Relaxed surfaces of Sr2Hf7O16 (R-3)

Miller indices refer to the conventional cell with roughly a = 6.3 Å, c = 26.6 Å. A slab's termination, or an adsorbate's site, needn't be the most stable one. Unless it was free, the lattice is the bulk crystal's, which may come from another functional.

A (11-23) slab (28 Hf, 64 O and 8 Sr atoms), relaxed in r2SCAN:
100
Lattice="9.6202 0 0 2.1128 10.8393 0 0 0 26.3792" pbc="T T F"
O 2.43 10.798 7.646
O 3.372 1.271 7.705
O 6.352 2.473 7.712
O 7.823 9.815 7.739
O 4.936 8.556 7.794
O 3.983 4.7 8.249
O 1.734 6.8 8.196
O 1.079 3.877 8.266
Hf 4.142 10.527 8.45
Hf 5.364 0.847 8.464
Sr 8.873 2.044 8.511
Sr 10.321 9.244 8.523
Hf 3.674 7 8.688
Hf 2.817 3.01 8.766
Hf 5.915 4.157 8.819
Hf 9.727 5.627 8.815
Hf 6.77 8.414 8.774
O 7.985 4.467 8.919
O 8.582 7.362 8.881
O 5.716 6.434 9.15
O 7.009 0.512 9.641
O 1.66 1.416 9.58
O 3.201 8.889 9.562
O 4.767 2.477 9.709
O 6.093 10.321 9.667
O 10.073 5.583 10.726
O 3.42 6.599 10.661
O 2.728 3.529 10.802
O 5.893 4.462 10.819
O 6.63 8.133 10.802
O 9.086 1.671 11.188
O 10.615 9.476 11.2
Hf 5.507 6.452 11.4
Hf 7.471 0.413 11.646
Hf 1.438 1.699 11.59
Hf 2.823 8.691 11.608
O 3.829 10.461 11.632
Sr 8.217 4.009 11.692
Sr 8.921 7.677 11.715
Hf 4.685 3.041 11.791
Hf 5.922 9.911 11.763
Hf 2.102 5.228 12
O 3.549 1.273 12.177
O 6.477 2.189 12.169
O 7.94 10.068 12.163
O 0.956 3.569 12.517
O 1.703 7.171 12.532
O 4.779 8.143 12.48
O 4.124 5.034 12.606
O 7.036 6.127 12.659
O 7.979 0.323 13.72
O 1.27 1.415 13.773
O 5.804 10.117 13.847
O 4.438 2.88 13.863
O 2.729 9.145 13.899
O 8.538 4.26 14.211
O 1.845 5.176 14.203
O 9.188 7.22 14.216
Hf 3.292 1.221 14.379
Hf 0.709 3.408 14.588
Hf 1.585 7.378 14.616
Sr 6.798 2.44 14.687
Hf 7.544 6.036 14.733
O 3.679 6.827 14.747
Sr 8.207 9.611 14.664
Hf 3.957 4.75 14.789
Hf 4.684 8.598 14.771
Hf 11.621 10.836 14.979
O 5.929 4.778 15.191
O 6.513 7.812 15.179
O 9.122 1.987 15.56
O 2.667 2.92 15.577
O 10.498 9.155 15.577
O 4.942 0.866 15.653
O 4.088 10.69 15.718
O 10.248 3.973 16.67
O 8.006 5.937 16.738
O 1.415 6.967 16.712
O 3.735 5.034 16.799
O 4.307 8.4 16.817
O 9.299 0.016 17.229
O 7.03 1.982 17.46
O 8.546 9.927 17.498
Hf 5.287 0.822 17.564
Hf 9.099 2.292 17.56
Hf 2.577 3.439 17.614
Hf 10.358 8.875 17.606
Hf 3.833 10.289 17.692
Sr 6.142 4.405 17.868
Hf 9.65 5.602 17.915
Hf 3.365 6.762 17.929
Sr 6.807 8.045 17.856
O 1.411 1.75 18.13
O 4.316 2.572 18.113
O 5.773 10.488 18.184
O 9.305 7.474 18.641
O 2.572 8.732 18.585
O 8.663 3.976 18.668
O 2.022 5.178 18.674
O 5.077 6.49 18.733

A (0001) slab (14 Hf, 32 O and 4 Sr atoms), relaxed in r2SCAN:
50
Lattice="6.3759 0 0 -3.1879 5.5217 0 0 0 31.5755" pbc="T T F"
O 1.79 0 7.699
O -0.895 1.551 7.699
O 2.292 3.971 7.699
Hf 4.11 0.001 8.303
Hf 1.134 1.962 8.303
Hf 4.32 3.559 8.303
O 3.188 1.841 8.787
O 0 3.681 8.79
O 4.616 0.006 10.222
O 0.885 1.521 10.222
O 4.063 3.995 10.222
Sr 3.188 1.841 11.316
Sr 0 3.681 11.308
Hf 0 0 11.374
O -0.858 1.533 12.48
O 2.289 4.012 12.48
O -1.431 5.498 12.48
O 3.188 1.841 13.908
O 0 3.681 13.932
Hf -1.17 2.049 14.417
Hf 1.998 3.484 14.417
Hf -0.828 5.511 14.417
O 4.589 0.072 14.988
O 0.956 1.511 14.988
O 4.019 3.939 14.988
O -0.956 2.17 16.587
O 1.787 3.609 16.587
O -0.831 5.264 16.587
Hf 4.377 0.197 17.158
Hf 1.17 1.632 17.158
Hf 4.016 3.692 17.158
O 0 0 17.643
O 3.188 1.841 17.667
O 0.858 2.148 19.096
O -1.757 3.705 19.096
O 0.899 5.191 19.096
Hf 0 3.681 20.201
Sr 0 0 20.268
Sr 3.188 1.841 20.259
O -0.885 2.16 21.353
O 1.76 3.676 21.353
O -0.875 5.208 21.353
O 0 0 22.786
O 3.188 1.841 22.789
Hf 2.055 0.122 23.273
Hf 5.242 1.719 23.273
Hf 2.266 3.68 23.273
O 0.895 2.13 23.876
O -1.79 3.682 23.876
O 0.896 5.231 23.876

A (11-26) slab (28 Hf, 64 O and 8 Sr atoms), relaxed in r2SCAN:
100
Lattice="11.0433 0 0 3.6811 10.9384 0 0 0 26.1917" pbc="T T F"
O 7.444 5.135 7.507
O 3.894 4.024 7.617
O 11.189 4.826 7.625
Hf 9.215 4.24 8.337
Hf 1.993 4.291 8.264
Hf 5.807 4.272 8.366
O 9.28 8.802 8.811
O 7.55 3.139 9.011
Sr 11.13 7.252 9.043
O 13.34 8.774 9.044
O 2.302 5.983 9.139
Sr 7.409 7.355 9.052
O 5.26 8.757 9.088
O 10.259 2.775 9.163
O 3.293 0.736 9.35
O 5.319 5.955 9.273
Hf 3.791 7.445 9.4
O 7.225 0.407 9.681
O 9.263 5.6 9.696
O 1.921 3.267 9.945
O 0.06 0.17 9.997
O 5.317 3.26 10.115
Hf 12.774 10.394 10.103
Hf 5.679 10.412 10.186
Hf 9.385 10.004 10.305
Hf 3.649 2.189 10.724
O 11.178 9.101 10.689
Hf 7.093 2.191 10.794
Hf 11.099 2.171 10.828
O 7.399 9.377 10.758
O 9.107 1.361 11.175
O 3.735 7.17 11.308
O 5.203 0.974 11.462
O 2.064 1.202 11.613
O 7.728 6.825 11.742
O 7.645 3.943 11.799
O 10.772 3.925 11.839
Sr 1.842 5.316 11.812
Sr 5.566 5.366 11.838
Hf 9.216 5.367 11.833
O 10.8 6.71 11.75
O 13.153 9.723 12.009
O 5.224 9.635 12.161
O 3.651 3.596 12.304
O 9.323 9.318 12.469
Hf 7.214 8.572 12.642
Hf 11.321 8.435 12.65
O 7.287 1.426 12.847
O 10.939 1.44 12.908
Hf 3.752 8.335 13.024
Hf 9.132 0.535 13.168
O 5.597 7.443 13.345
O 12.989 7.429 13.284
Hf 1.563 0.435 13.542
Hf 5.669 0.298 13.55
O 7.242 10.49 13.723
O 9.233 5.274 13.888
O 11.341 10.173 14.031
O 3.412 10.085 14.183
O 5.156 2.045 14.449
O 2.084 2.16 14.442
Hf 3.667 3.503 14.359
Sr 7.317 3.504 14.353
Sr 11.042 3.553 14.379
O 2.112 4.945 14.353
O 5.239 4.927 14.392
O 10.82 7.667 14.579
O 7.68 7.896 14.729
O 9.149 1.7 14.883
O 3.777 7.509 15.017
Hf 5.791 6.679 15.398
Hf 12.828 6.698 15.364
O 9.166 10.431 15.434
Hf 9.235 6.68 15.467
O 5.387 10.707 15.503
Hf 7.18 9.804 15.886
Hf 10.886 9.396 16.006
O 7.567 5.61 16.077
Hf 3.791 9.414 16.088
O 10.963 5.603 16.246
O 12.824 8.699 16.195
O 3.621 3.27 16.496
O 5.659 8.462 16.511
Hf 9.093 1.425 16.791
O 9.591 8.134 16.842
O 7.565 2.915 16.919
O 2.624 6.094 17.028
O 7.624 0.112 17.103
O 10.587 0.095 17.148
Sr 5.475 1.514 17.14
Sr 1.754 1.617 17.149
O 10.582 2.887 17.052
O 5.334 5.731 17.181
O 3.604 0.067 17.381
Hf 7.077 4.597 17.826
Hf 3.669 4.629 17.855
Hf 10.891 4.578 17.928
O 1.694 4.043 18.566
O 8.99 4.845 18.575
O 5.44 3.734 18.685
